Relaxed structures from a DFT study of B on Ga's site next to interstitial N in GaN (P63mc)

They can include metastable forms, forms that only their symmetry keeps from distorting, and reference structures, such as a clean host or a free molecule. Many lattices were held, and may come from another functional. Learned potentials proposed many of the starting structures, and made any amorphous part.

A supercell with the defect (1 B, 77 Ga and 79 N atoms, charge -1), relaxed in r2SCAN:
157
Lattice="11.1438 -2.7574 5.1846 -1.592 -8.2721 10.3692 6.3679 -5.5148 -10.3692" pbc="T T T"
N 7.984 -6.491 -8.434
Ga 6.376 -7.336 -7.778
N 6.36 -7.36 -5.821
N 9.553 -7.347 -5.823
N 12.745 -7.341 -5.821
N 4.752 -4.592 -5.819
Ga 6.365 -9.192 -5.163
Ga 9.557 -9.181 -5.186
Ga 4.776 -6.43 -5.184
Ga 7.948 -6.389 -5.245
Ga 11.14 -6.428 -5.186
N 7.934 -6.438 -3.259
N 6.364 -3.68 -3.254
N 6.342 -9.225 -3.198
N 9.546 -9.196 -3.231
N 12.731 -9.187 -3.221
N 15.92 -9.163 -3.211
N 4.773 -6.448 -3.229
N 11.104 -6.431 -3.233
N 3.184 -3.694 -3.235
Ga 7.957 -10.127 -2.597
Ga 11.142 -10.111 -2.59
Ga 14.334 -10.098 -2.587
Ga 6.359 -7.377 -2.588
Ga 9.52 -7.353 -2.605
Ga 12.683 -7.348 -2.582
Ga 15.83 -7.315 -2.585
Ga 4.783 -4.607 -2.602
Ga 7.947 -4.604 -2.603
Ga 4.765 -10.173 -2.498
N 3.259 -1.919 -0.655
N 7.956 -10.133 -0.648
N 11.145 -10.114 -0.635
N 14.327 -10.116 -0.628
N 3.179 -7.368 -0.633
N 6.352 -7.437 -0.628
N 9.538 -7.363 -0.646
N 12.716 -7.355 -0.629
N 4.803 -4.639 -0.645
N 7.964 -4.622 -0.639
N 11.125 -4.598 -0.647
N 4.678 -10.302 -0.519
Ga 8.077 -11.961 -0.023
Ga 11.195 -11.955 0.007
Ga 14.356 -11.955 0.028
Ga 6.312 -9.319 0.023
Ga 9.54 -9.198 -0.002
Ga 12.734 -9.193 0.007
Ga 4.784 -6.472 0.002
Ga 7.937 -6.468 0.001
Ga 11.124 -6.436 -0.001
Ga 14.313 -6.433 0.001
Ga 3.216 -3.723 0.003
Ga 6.379 -3.696 0.002
Ga 9.545 -3.675 0.019
Ga 1.655 -1.01 -0.015
B 4.558 -11.828 0.213
N 5.797 -12.567 0.272
N 4.46 -11.766 1.849
N 9.572 -14.713 1.947
N 8.015 -11.94 1.926
N 14.348 -11.97 1.986
N 11.158 -11.949 1.958
N 6.349 -9.2 1.968
N 9.546 -9.185 1.951
N 12.735 -9.199 1.96
N 3.117 -9.12 1.965
N 1.57 -6.404 1.953
N 4.779 -6.432 1.956
N 7.96 -6.423 1.957
N 11.14 -6.432 1.953
N 3.199 -3.689 1.956
N 6.382 -3.677 1.957
N 9.563 -3.642 1.984
Ga 6.238 -12.794 2.209
Ga 9.552 -12.873 2.592
Ga 12.735 -12.866 2.612
Ga 7.951 -10.125 2.582
Ga 11.135 -10.112 2.592
Ga 14.329 -10.123 2.6
Ga 4.704 -10.049 2.596
Ga 6.371 -7.356 2.589
Ga 12.734 -7.356 2.593
Ga 3.163 -7.311 2.594
Ga 9.549 -7.35 2.593
Ga 1.584 -4.569 2.59
Ga 4.79 -4.595 2.597
Ga 7.979 -4.581 2.61
Ga 11.154 -4.588 2.589
Ga 3.196 -1.837 2.593
Ga 6.385 -1.836 2.595
N 6.322 -12.849 4.404
N 9.533 -12.865 4.545
N 1.59 -10.11 4.542
N 4.767 -10.086 4.546
N 7.953 -10.101 4.536
N 11.13 -10.097 4.546
N 12.738 -7.354 4.547
N 3.196 -7.338 4.544
N 6.389 -7.327 4.544
N 9.554 -7.339 4.545
N 1.593 -4.58 4.545
N 11.158 -4.58 4.536
N 12.693 -12.842 4.56
N 4.793 -4.582 4.551
N 8.015 -4.532 4.565
N 14.435 -15.442 4.664
Ga 7.901 -11.963 5.118
Ga 4.779 -11.947 5.139
Ga 12.731 -14.671 5.207
Ga 14.298 -11.966 5.207
Ga 11.108 -11.932 5.19
Ga 3.178 -9.182 5.184
Ga 6.368 -9.176 5.175
Ga 9.538 -9.182 5.183
Ga 12.729 -9.192 5.185
Ga 1.604 -6.422 5.168
Ga 4.791 -6.424 5.184
Ga 7.981 -6.39 5.186
Ga 11.145 -6.42 5.184
Ga 6.389 -3.659 5.194
Ga 9.632 -3.561 5.213
N 7.93 -11.951 7.101
N 11.107 -11.931 7.143
N 3.191 -9.197 7.133
N 6.368 -9.184 7.132
N 9.538 -9.181 7.136
N 1.626 -6.437 7.104
N 4.796 -6.431 7.134
N 7.965 -6.419 7.138
N 11.133 -6.422 7.134
N 12.637 -14.685 7.152
Ga 0.029 -7.373 7.707
Ga 9.516 -12.861 7.763
Ga 12.702 -12.85 7.777
Ga 1.606 -10.128 7.771
Ga 4.785 -10.118 7.769
Ga 7.952 -10.118 7.763
Ga 11.13 -10.095 7.774
Ga 3.21 -7.359 7.768
Ga 6.383 -7.351 7.783
Ga 9.551 -7.344 7.778
N 0.323 -7.534 9.575
N 4.813 -10.133 9.728
N 7.97 -10.121 9.722
N 11.15 -10.108 9.728
N 3.293 -7.382 9.712
N 6.413 -7.363 9.74
N 9.564 -7.358 9.731
Ga 11.137 -11.96 10.346
Ga 3.217 -9.213 10.36
Ga 6.393 -9.201 10.386
Ga 9.554 -9.195 10.37
N 11.159 -11.98 12.285
N 6.399 -9.195 12.348
N 9.574 -9.207 12.32
Ga 8.006 -10.071 13.055
